Relaxed structures from a DFT study of these cases:
- an O vacancy with added N near the interface of amorphous HfO2 on amorphous In3GaZn2O8
- an O vacancy near the interface of amorphous HfO2 on amorphous In3GaZn2O8

They can include metastable forms and reference structures, such as a clean host or a free molecule. Learned potentials proposed many of the starting structures, and made any amorphous part.

A periodic cell (Ga10Hf40In30NO159Zn20, charge +2, net moment 1 μB), relaxed in r2SCAN:
260
Lattice="11 0 0 0 11 0 0 0 26.6804" pbc="T T T"
O 4.319 5.775 0.329
In 1.715 9.298 0.29
O 5.084 0.012 0.521
O 3.465 8.293 0.734
Ga 0.831 4.114 0.756
O 10.493 5.416 0.893
In 9.624 1.853 0.98
Zn 5.074 1.892 1.077
O 0.396 7.813 1.137
O 6.977 5.326 1.436
Zn 6.902 7.429 1.437
O 7.416 9.663 1.488
O 8.851 7.36 1.605
In 9.62 9.405 1.82
O 0.567 2.646 1.918
O 0.706 10.232 1.935
O 1.928 5.062 2.011
In 4.847 9.525 1.99
In 1.859 0.982 2.058
In 3.656 6.513 2.129
Zn 7.224 0.416 2.307
In 8.868 5.267 2.319
O 3.564 2.186 2.394
Ga 0.729 6.481 2.412
O 9.234 0.415 2.5
Zn 5.938 4.115 2.476
O 6.391 2.26 2.552
O 9.113 3.202 2.749
O 5.377 7.621 2.767
O 3.135 10.437 2.97
Zn 3.021 3.803 3.314
O 2.117 7.35 3.302
O 4.593 5.019 3.47
O 5.804 10.702 3.556
O 10.513 5.887 3.659
In 1.56 9.258 3.745
Zn 4.311 0.917 3.787
O 10.284 9.084 3.909
Zn 7.762 2.402 3.986
In 10.975 3.433 3.956
O 0.707 1.292 4.221
O 7.888 5.598 4.226
In 9.972 0.131 4.533
In 5.785 6.558 4.654
In 9.247 7.357 4.662
O 1.857 3.859 4.841
O 7.291 8.07 4.869
O 8.029 0.663 4.976
In 6.668 9.922 5.33
O 3.549 1.419 5.432
O 9.773 3.616 5.62
O 7.05 3.044 5.691
O 3.869 6.862 5.707
Ga 8.064 4.616 5.837
O 1.879 9.174 5.802
In 1.574 1.361 6.17
In 2.639 5.222 6.227
O 6.3 5.455 6.341
O 4.747 9.711 6.299
O 10.756 0.064 6.505
O 9.883 7.938 6.545
Ga 3.416 8.426 6.531
Ga 4.267 0.43 6.816
Zn 5.485 3.529 6.835
Zn 0.313 9.162 6.941
In 7.622 1.388 7.006
O 7.475 10.307 7.225
O 5.566 1.528 7.446
O 8.801 5.299 7.421
O 0.981 5.52 7.395
O 3.823 4.158 7.507
In 10.544 3.962 7.637
O 2.727 0.393 7.797
O 0.876 2.307 7.925
Ga 9.097 7.049 7.905
O 9.104 2.288 8.09
Zn 6.426 5.983 8.152
O 2.999 8.091 8.343
In 10.373 0.557 8.535
O 7.508 7.519 8.734
O 6.387 4.018 8.774
O 0.546 9.703 8.846
Zn 1.267 6.478 9.014
In 7.05 9.618 9.113
O 10.33 6.996 9.27
In 2.648 9.968 9.343
Zn 2.129 2.03 9.385
Zn 5.413 1.181 9.463
In 4.398 4.35 9.55
O 4.892 10.25 9.579
O 7.296 1.113 9.668
In 8.067 3.33 9.746
O 9.101 9.975 9.731
O 10.105 4.232 9.777
O 5.322 6.318 9.818
O 4.021 2.37 9.913
O 2.681 5.487 10.138
Ga 10.539 8.733 10.233
In 3.614 7.354 10.306
O 10.506 1.172 10.489
O 1.315 7.745 10.65
O 2.335 0.421 10.752
Ga 9.82 5.87 10.807
In 6.987 6.968 11.065
O 6.596 8.987 11.132
In 8.587 0.555 11.194
O 1.718 2.932 11.197
O 8.042 5.188 11.153
O 9.153 7.597 11.374
In 10.675 3.012 11.589
O 3.498 8.911 11.635
Ga 5.067 9.948 11.569
O 8.574 2.663 11.728
Zn 0.774 0.321 11.841
In 3.582 1.84 11.955
O 10.938 9.577 12.009
O 5.389 0.714 12.105
In 2.142 4.774 12.085
O 4.129 3.969 12.203
O 10.953 5.19 12.157
In 1.503 8.215 12.712
O 5.723 6.5 12.769
Zn 8.135 4.201 12.896
O 8.131 10.657 12.972
O 10.85 1.448 13.147
In 9.271 8.773 13.096
Ga 5.036 4.947 13.415
O 2.375 6.378 13.463
O 2.693 0.962 13.649
O 5.235 9.76 13.638
O 6.464 2.336 13.74
N 6.523 3.645 13.881
O 1.305 3.832 13.943
O 10.793 7.471 13.879
Zn 5.929 7.954 14.017
Hf 6.512 0.314 14.057
O 7.814 8.086 14.311
Zn 3.428 10.263 14.32
O 9.304 4.668 14.358
Hf 0.155 5.565 14.363
Zn 9.769 0.772 14.687
Hf 1.205 1.979 14.698
O 2.249 8.696 14.672
O 4.432 5.268 15.156
O 8.095 0.389 15.399
Hf 3.112 6.948 15.415
O 0.437 10.93 15.388
Zn 8.515 6.843 15.492
O 10.394 2.486 15.641
O 4.892 7.947 15.69
O 4.814 2.338 15.848
O 1.569 5.742 15.989
Hf 5.813 3.986 16.125
O 5.824 10.833 16.133
O 7.225 5.486 16.191
O 3.075 10.559 16.247
O 10.091 5.982 16.257
O 2.28 2.242 16.393
O 7.498 2.809 16.415
Hf 9.22 3.947 16.379
Hf 1.28 9.719 16.67
Hf 4.193 0.962 17.033
O 7.596 7.881 17.105
Hf 5.788 8.965 17.157
Hf 7.761 0.935 17.301
O 2.45 7.815 17.322
O 10.75 8.305 17.402
O 10.973 4.106 17.684
Hf 0.628 6.443 17.693
O 9.449 10.685 17.692
Hf 1.803 3.326 17.948
O 5.618 4.444 18.151
O 8.506 4.671 18.243
Hf 7.061 6.089 18.168
O 9.19 2.051 18.331
O 5.941 1.306 18.39
O 5.295 7.411 18.435
Hf 9.002 8.823 18.373
O 4.45 9.983 18.466
O 7.18 10.021 18.506
O 1.29 10.71 18.463
O 3.433 2.117 18.685
O 2.124 5.17 18.761
O 0.891 2.101 19.205
Hf 10.437 0.566 19.274
Hf 3.563 8.178 19.39
Hf 9.898 3.688 19.489
O 10.628 5.95 19.521
O 8.238 7.182 19.488
Hf 5.257 2.961 19.565
O 1.484 7.761 19.785
O 9.977 9.493 20.032
Hf 5.894 10.681 20.037
Hf 2.477 0.751 20.093
O 6.9 2.754 20.522
O 4.559 1.119 20.713
Hf 1.474 5.8 20.662
O 3.622 6.599 20.651
O 2.718 9.783 20.73
O 9.798 1.952 20.762
O 8.655 4.607 20.765
O 5.052 9.059 20.89
O 0.646 0.218 21.026
O 0.417 4.025 21.035
O 4.358 3.818 21.143
Hf 9.257 6.438 21.14
Hf 0.699 9.116 21.225
O 7.33 10.741 21.36
O 2.312 1.998 21.706
O 0.071 7.034 21.91
Hf 0.306 2.188 22.11
O 8.033 7.703 22.12
Hf 7.5 3.659 22.158
Hf 4.339 5.604 22.303
O 6.364 5.352 22.36
O 2.213 5.683 22.545
Hf 3.888 9.208 22.612
Hf 4.151 2.212 22.689
Hf 8.209 9.623 22.676
O 1.96 8.617 22.829
O 10.219 9.464 22.813
O 4.201 0.101 23.114
O 8.773 5.378 23.119
O 6.19 2.441 23.267
O 8.917 2.666 23.328
O 4.79 7.457 23.288
O 4.002 4.094 23.633
O 0.607 0.718 23.745
O 0.453 3.297 23.829
Hf 7.226 6.694 23.835
Hf 1.316 6.926 23.848
O 7.255 8.749 24.261
O 8.619 10.993 24.265
O 3.22 1.884 24.572
Hf 9.743 4.231 24.578
Hf 7.52 1.755 24.726
Hf 10.5 10.294 24.721
O 6.126 0.253 24.933
O 10.893 5.962 24.902
O 3.728 9.256 24.862
O 5.719 5.832 24.984
O 2.792 6.345 25.032
Hf 4.122 0.165 25.288
Hf 1.179 1.922 25.3
O 0.58 8.546 25.254
O 8.038 3.574 25.514
O 8.358 6.372 25.515
Hf 3.858 4.34 25.616
Hf 4.454 7.432 25.624
Hf 7.263 9.938 26.103
O 10.85 0.592 26.232
O 10.594 3.139 26.205
O 9.276 9.197 26.23
O 5.299 3.167 26.346
O 2.162 3.552 26.292
Zn 6.745 4.753 26.304
Hf 10.008 7.16 26.371
O 2.389 0.357 26.528
O 6.046 8.306 26.545
O 7.922 1.004 26.666

A periodic cell (Ga10Hf40In30NO159Zn20, charge +2, net moment 1 μB), relaxed in r2SCAN:
260
Lattice="11 0 0 0 11 0 0 0 26.6804" pbc="T T T"
O 4.32 5.75 0.318
In 1.726 9.281 0.287
O 5.1 0.002 0.514
O 3.471 8.27 0.733
Ga 0.826 4.107 0.759
O 10.5 5.414 0.897
In 9.62 1.842 0.97
Zn 5.08 1.882 1.07
O 0.4 7.803 1.14
O 6.983 5.31 1.426
Zn 6.906 7.41 1.43
O 7.425 9.658 1.481
O 8.853 7.348 1.593
In 9.622 9.395 1.814
O 0.571 2.635 1.916
O 0.713 10.219 1.933
In 1.865 0.971 2.04
O 1.927 5.047 2.023
In 4.859 9.507 1.974
In 3.66 6.495 2.118
Zn 7.23 0.412 2.29
In 8.871 5.262 2.314
O 3.568 2.175 2.386
Ga 0.734 6.473 2.415
O 9.241 0.406 2.494
O 6.396 2.252 2.545
Zn 5.937 4.105 2.466
O 9.118 3.197 2.741
O 5.384 7.604 2.763
O 3.147 10.426 2.954
Zn 3.024 3.787 3.314
O 2.126 7.337 3.303
O 4.595 5.005 3.469
O 5.814 10.69 3.542
O 10.516 5.879 3.662
In 1.571 9.249 3.732
Zn 4.319 0.902 3.772
In 10.982 3.423 3.944
O 10.29 9.073 3.906
Zn 7.769 2.398 3.974
O 0.716 1.286 4.215
O 7.889 5.591 4.219
In 9.986 0.122 4.522
In 5.794 6.547 4.645
In 9.259 7.349 4.666
O 1.863 3.832 4.853
O 7.303 8.057 4.872
O 8.043 0.66 4.961
In 6.683 9.915 5.308
O 3.569 1.419 5.42
O 9.773 3.607 5.605
O 7.052 3.04 5.68
O 3.881 6.854 5.699
Ga 8.065 4.612 5.828
O 1.9 9.177 5.788
In 1.593 1.38 6.153
In 2.653 5.213 6.221
O 6.305 5.454 6.344
O 4.765 9.719 6.285
O 10.783 0.052 6.494
Ga 3.439 8.43 6.506
O 9.899 7.935 6.551
Ga 4.288 0.436 6.805
Zn 5.489 3.528 6.825
Zn 0.345 9.148 6.935
In 7.633 1.377 6.983
O 7.5 10.295 7.2
O 5.584 1.532 7.446
O 8.808 5.298 7.41
O 0.974 5.514 7.362
O 3.833 4.157 7.514
In 10.547 3.948 7.608
O 2.753 0.422 7.799
O 0.889 2.307 7.918
Ga 9.098 7.048 7.904
O 9.117 2.275 8.071
Zn 6.435 5.983 8.156
O 3.045 8.118 8.319
In 10.388 0.53 8.508
O 7.511 7.517 8.743
O 6.396 4.013 8.759
O 0.595 9.684 8.843
Zn 1.237 6.411 9.008
In 7.064 9.631 9.095
O 10.319 6.975 9.284
In 2.704 9.986 9.336
Zn 2.177 2.014 9.356
Zn 5.441 1.197 9.466
O 7.326 1.052 9.633
In 4.426 4.351 9.564
O 4.934 10.266 9.568
In 8.069 3.308 9.709
O 9.135 9.931 9.704
O 10.097 4.23 9.759
O 4.05 2.379 9.933
O 5.342 6.317 9.851
O 2.68 5.461 10.088
In 3.607 7.345 10.246
Ga 10.575 8.711 10.21
O 10.52 1.121 10.459
O 1.34 7.68 10.626
O 2.389 0.431 10.759
Ga 9.775 5.842 10.818
In 7.012 7.002 11.08
In 8.592 0.49 11.182
O 1.723 2.912 11.175
O 7.999 5.151 11.178
O 6.661 9.052 11.156
O 9.155 7.571 11.401
In 10.671 2.961 11.514
O 3.536 8.936 11.554
Ga 5.107 9.997 11.57
O 8.583 2.614 11.656
Zn 0.81 0.299 11.802
In 3.618 1.892 11.983
In 2.079 4.759 12.019
O 0.003 9.54 11.977
O 5.441 0.786 12.084
O 4.156 4.048 12.201
O 10.919 5.133 12.153
In 1.617 8.192 12.644
O 5.871 6.583 12.842
Zn 8.051 4.049 12.87
O 10.874 1.428 13.093
In 9.366 8.778 13.102
O 8.278 10.762 13.063
O 2.845 6.392 13.242
Ga 4.558 5.437 13.306
O 5.253 9.863 13.63
O 2.72 1.02 13.678
O 6.82 2.596 13.657
O 10.93 7.38 13.767
O 1.294 3.862 13.954
Zn 6.024 8.103 14.024
Hf 6.463 0.489 14.092
O 9.105 4.668 14.338
Hf 0.019 5.49 14.342
O 7.911 8.161 14.336
Zn 3.439 10.319 14.358
N 5.76 2.541 14.505
Zn 9.67 0.694 14.579
O 2.322 8.686 14.559
Hf 1.124 1.964 14.672
O 4.438 5.349 15.157
O 0.353 10.891 15.352
O 8.013 0.428 15.47
O 10.301 2.485 15.538
Zn 8.428 6.835 15.507
Hf 3.132 7.082 15.48
O 4.936 8.046 15.677
O 1.527 5.865 15.83
O 5.662 0.035 16.136
Hf 5.711 4.063 16.168
O 7.14 5.526 16.229
O 10.035 5.949 16.195
O 2.999 10.504 16.28
O 2.179 2.025 16.401
Hf 9.16 3.913 16.382
O 7.376 2.861 16.502
Hf 1.176 9.78 16.748
O 4.359 3.009 17.098
O 7.593 7.955 17.108
Hf 4.083 0.913 17.164
Hf 5.793 9.037 17.186
O 2.42 7.85 17.306
Hf 7.726 0.985 17.358
O 10.722 8.276 17.4
O 0.064 4.109 17.565
Hf 0.61 6.386 17.617
O 9.457 10.731 17.713
Hf 1.911 3.271 17.911
O 8.607 4.751 18.195
Hf 7.128 6.128 18.207
O 9.189 2.13 18.273
O 5.751 4.681 18.366
O 5.276 7.557 18.43
Hf 9.002 8.866 18.383
O 5.896 1.298 18.462
O 4.4 10.104 18.473
O 7.165 10.089 18.504
O 1.224 10.743 18.516
O 2.133 5.165 18.704
O 3.272 1.943 18.871
O 0.805 2.2 19.202
Hf 10.41 0.629 19.3
Hf 5.157 3.045 19.416
Hf 9.997 3.736 19.442
Hf 3.558 8.242 19.428
O 10.664 5.925 19.487
O 8.296 7.234 19.51
O 1.488 7.784 19.8
O 9.96 9.522 20.051
Hf 5.874 10.773 20.088
Hf 2.42 0.751 20.264
O 6.763 2.764 20.472
Hf 1.503 5.814 20.623
O 3.639 6.621 20.608
O 9.729 2.022 20.744
O 8.644 4.603 20.686
O 4.511 1.105 20.818
O 2.674 9.782 20.787
O 5.017 9.108 20.884
O 0.555 0.251 21.082
O 4.27 3.824 21.079
O 0.395 4.067 21.078
Hf 9.277 6.409 21.146
Hf 0.66 9.112 21.245
O 7.329 10.751 21.392
O 2.245 2.027 21.817
O 0.082 7.034 21.89
Hf 7.517 3.603 22.059
O 8.033 7.674 22.111
Hf 0.209 2.231 22.157
Hf 4.359 5.583 22.243
O 6.382 5.296 22.339
O 2.24 5.704 22.512
Hf 3.873 9.198 22.642
Hf 4.149 2.226 22.677
Hf 8.203 9.591 22.681
O 10.21 9.43 22.838
O 1.943 8.621 22.86
O 4.15 0.098 23.146
O 8.805 5.362 23.073
O 6.209 2.426 23.239
O 8.963 2.649 23.294
O 4.792 7.437 23.264
O 4.029 4.109 23.608
O 0.57 0.735 23.762
Hf 7.242 6.65 23.815
Hf 1.333 6.907 23.839
O 0.456 3.329 23.861
O 7.257 8.71 24.265
O 8.617 10.968 24.263
O 3.238 1.919 24.601
Hf 9.726 4.252 24.582
Hf 7.529 1.739 24.691
Hf 10.499 10.285 24.734
O 6.127 0.243 24.916
O 10.912 5.958 24.905
O 3.748 9.241 24.873
O 5.741 5.828 24.982
O 2.8 6.329 25.028
Hf 4.123 0.17 25.286
Hf 1.174 1.928 25.303
O 0.581 8.536 25.265
O 8.023 3.555 25.479
O 8.399 6.31 25.483
Hf 3.85 4.317 25.593
Hf 4.469 7.408 25.614
Hf 7.258 9.93 26.097
O 10.854 0.584 26.247
O 10.579 3.136 26.211
O 9.273 9.182 26.227
O 5.296 3.163 26.347
O 2.154 3.556 26.297
Zn 6.734 4.719 26.301
Hf 10.022 7.155 26.365
O 2.392 0.345 26.524
O 7.92 0.996 26.649
O 6.045 8.298 26.556

A periodic cell (Ga10Hf40In30NO159Zn20, charge -1), relaxed in r2SCAN:
260
Lattice="11 0 0 0 11 0 0 0 26.6804" pbc="T T T"
In 1.721 9.258 0.248
O 4.332 5.751 0.321
O 5.062 0.016 0.51
Ga 0.836 4.09 0.741
O 3.464 8.266 0.728
In 9.62 1.841 0.947
O 10.508 5.402 0.907
Zn 5.073 1.881 1.083
O 0.393 7.797 1.12
O 7.004 5.3 1.423
Zn 6.896 7.389 1.417
O 7.412 9.664 1.475
O 8.843 7.341 1.572
In 9.608 9.387 1.787
O 0.585 2.619 1.91
O 0.699 10.223 1.889
In 1.886 0.963 1.98
O 1.939 5.055 1.982
In 4.867 9.508 1.952
In 3.66 6.509 2.113
Zn 7.222 0.423 2.287
In 8.883 5.265 2.341
O 3.576 2.167 2.421
Ga 0.728 6.462 2.396
O 9.236 0.407 2.471
O 6.431 2.275 2.518
Zn 5.933 4.117 2.459
O 9.146 3.199 2.757
O 5.387 7.61 2.76
O 3.134 10.42 2.923
Zn 3.037 3.806 3.304
O 2.11 7.347 3.283
O 4.61 5.023 3.465
O 5.79 10.707 3.538
O 10.504 5.927 3.659
In 1.534 9.258 3.681
Zn 4.251 0.859 3.834
O 10.26 9.084 3.878
Zn 7.758 2.451 3.984
In 0.015 3.381 3.983
O 0.713 1.264 4.241
O 7.884 5.61 4.239
In 9.953 0.127 4.501
In 5.781 6.574 4.676
In 9.247 7.37 4.685
O 1.872 3.964 4.798
O 8.014 0.692 4.941
O 7.295 8.098 4.855
In 6.652 9.943 5.321
O 3.528 1.352 5.497
O 9.794 3.637 5.62
O 3.842 6.916 5.646
O 7.053 3.098 5.701
O 1.864 9.334 5.729
Ga 8.088 4.653 5.868
In 1.565 1.099 6.209
In 2.645 5.256 6.255
O 4.758 9.716 6.31
O 6.343 5.535 6.399
O 10.668 0.018 6.491
Ga 3.366 8.479 6.494
O 9.927 7.916 6.561
Ga 4.289 0.416 6.918
Zn 5.525 3.59 6.944
In 7.649 1.412 6.966
Zn 0.351 9.149 6.97
O 7.472 10.336 7.211
O 5.6 1.565 7.437
O 8.869 5.303 7.432
O 1.036 5.514 7.492
In 10.601 3.963 7.649
O 3.879 4.298 7.567
O 2.753 0.26 7.886
O 0.879 2.238 7.879
Ga 9.191 7.029 7.963
O 9.115 2.314 8.063
Zn 6.36 6.069 8.225
O 2.843 8.084 8.211
In 10.353 0.561 8.538
O 6.378 4.087 8.848
O 7.588 7.521 8.777
O 0.532 9.757 8.827
Zn 1.529 6.709 9.002
In 7.06 9.61 9.104
Zn 2.18 1.892 9.293
O 10.46 7.002 9.308
Zn 5.471 1.259 9.472
In 2.687 9.735 9.542
O 5.031 10.323 9.592
O 7.352 1.21 9.719
In 4.346 4.441 9.666
O 9.095 10.002 9.697
O 4.013 2.39 9.802
In 8.049 3.311 9.75
O 10 4.262 9.797
O 5.351 6.425 9.901
Ga 10.565 8.791 10.233
O 2.694 5.703 10.273
O 10.471 1.206 10.481
O 2.346 0.428 10.707
O 1.385 8.076 10.686
Ga 9.819 5.898 10.831
O 1.7 2.986 11.11
In 7.042 7.054 11.139
In 8.606 0.507 11.234
O 6.748 9.138 11.227
In 3.869 7.138 11.269
O 9.182 7.635 11.335
O 8.029 5.209 11.418
In 10.683 3.04 11.545
O 3.624 9.137 11.632
Ga 5.215 10.139 11.612
Zn 0.821 0.382 11.841
O 8.583 2.686 11.785
In 3.567 1.934 11.88
O 4.111 4.054 11.946
O 10.838 9.694 12.043
O 5.479 0.963 12.103
In 2.126 4.769 12.143
O 10.948 5.226 12.158
O 5.49 6.785 12.633
In 1.381 8.362 12.777
Ga 7.955 4.005 12.966
O 10.86 1.533 13.099
In 9.178 8.813 13.096
O 8.283 10.774 13.097
Zn 5.25 4.898 13.227
O 2.613 6.61 13.196
O 2.592 1.004 13.527
O 5.293 10.073 13.691
N 6.45 3.408 13.825
O 10.741 7.48 13.836
O 1.265 3.919 13.954
Zn 5.892 8.203 13.969
O 7.741 7.777 14.066
Hf 6.299 0.861 14.163
O 9.158 4.582 14.285
Hf 10.98 5.563 14.344
Zn 3.422 10.399 14.325
Zn 9.7 0.708 14.515
Hf 1.145 2.01 14.697
O 2.247 8.798 14.659
O 4.353 5.312 15.056
O 4.923 1.915 15.209
O 7.99 0.759 15.315
Hf 3.183 6.96 15.3
O 0.403 10.948 15.348
Zn 8.268 6.743 15.529
O 10.372 2.495 15.587
O 4.876 8.074 15.632
Hf 5.709 3.904 15.757
O 1.477 5.947 15.8
O 9.961 5.917 16.18
O 2.354 2.314 16.286
O 6.967 5.436 16.309
O 3.088 10.691 16.28
O 5.922 10.873 16.263
Hf 9.164 3.863 16.42
O 7.354 2.865 16.597
Hf 1.329 9.736 16.618
Hf 4.282 1.146 16.963
O 7.609 7.965 17.021
Hf 5.792 9.002 17.175
Hf 7.705 0.948 17.293
O 2.485 7.839 17.293
O 10.76 8.284 17.339
O 4.55 3.386 17.391
O 0.126 4.14 17.577
Hf 0.628 6.418 17.618
O 9.409 10.708 17.622
Hf 2.021 3.332 17.923
O 9.252 2.115 18.209
O 8.625 4.708 18.211
Hf 7.051 6.049 18.282
Hf 9.007 8.83 18.317
O 5.913 1.281 18.413
O 5.27 7.436 18.389
O 1.248 10.685 18.439
O 4.444 9.963 18.512
O 7.192 10.009 18.566
O 3.32 1.891 18.743
O 2.155 5.23 18.708
O 0.867 2.161 19.13
Hf 10.457 0.591 19.181
O 5.948 4.859 19.293
Hf 3.553 8.171 19.305
Hf 5.213 3.039 19.438
Hf 10.036 3.699 19.406
O 10.654 5.902 19.494
O 8.303 7.206 19.467
O 1.444 7.749 19.737
O 9.981 9.502 19.976
Hf 2.464 0.68 20.117
Hf 5.887 10.727 20.055
O 6.799 2.508 20.531
Hf 1.495 5.81 20.621
O 3.593 6.625 20.639
O 9.792 1.958 20.684
O 8.707 4.518 20.73
O 2.69 9.715 20.727
O 4.491 1.054 20.769
O 5.068 9.067 20.912
O 0.595 0.201 20.993
O 0.467 4.011 21.03
O 4.237 3.722 21.123
Hf 9.265 6.37 21.103
Hf 0.668 9.091 21.177
O 7.312 10.712 21.419
O 2.265 1.935 21.738
O 0.065 6.999 21.879
Hf 7.484 3.522 22.01
Hf 0.273 2.165 22.063
O 8.011 7.633 22.088
Hf 4.366 5.521 22.184
O 6.382 5.234 22.369
O 2.237 5.659 22.522
Hf 4.132 2.168 22.638
Hf 3.882 9.145 22.569
Hf 8.183 9.546 22.666
O 1.933 8.582 22.816
O 10.197 9.42 22.794
O 4.166 0.038 23.122
O 8.823 5.367 23.084
O 6.174 2.387 23.269
O 8.9 2.613 23.277
O 4.772 7.384 23.274
O 4.019 4.082 23.611
O 0.585 0.686 23.72
O 0.424 3.266 23.808
Hf 7.242 6.603 23.793
Hf 1.333 6.883 23.812
O 7.25 8.662 24.267
O 8.599 10.928 24.263
Hf 9.718 4.215 24.535
O 3.207 1.858 24.557
Hf 7.513 1.718 24.675
Hf 10.495 10.261 24.684
O 6.121 0.201 24.918
O 10.914 5.921 24.895
O 3.715 9.21 24.87
O 5.746 5.804 24.996
O 2.783 6.318 25.049
O 0.567 8.514 25.237
Hf 4.113 0.132 25.254
Hf 1.163 1.908 25.256
O 8.039 3.522 25.489
O 8.387 6.288 25.491
Hf 3.858 4.322 25.582
Hf 4.468 7.393 25.585
Hf 7.267 9.906 26.078
O 10.834 0.58 26.196
O 10.595 3.136 26.197
O 9.275 9.159 26.217
O 2.164 3.523 26.273
Zn 6.753 4.7 26.297
Hf 10.018 7.122 26.347
O 5.289 3.156 26.351
O 2.376 0.326 26.505
O 7.916 0.977 26.643
O 6.025 8.302 26.564
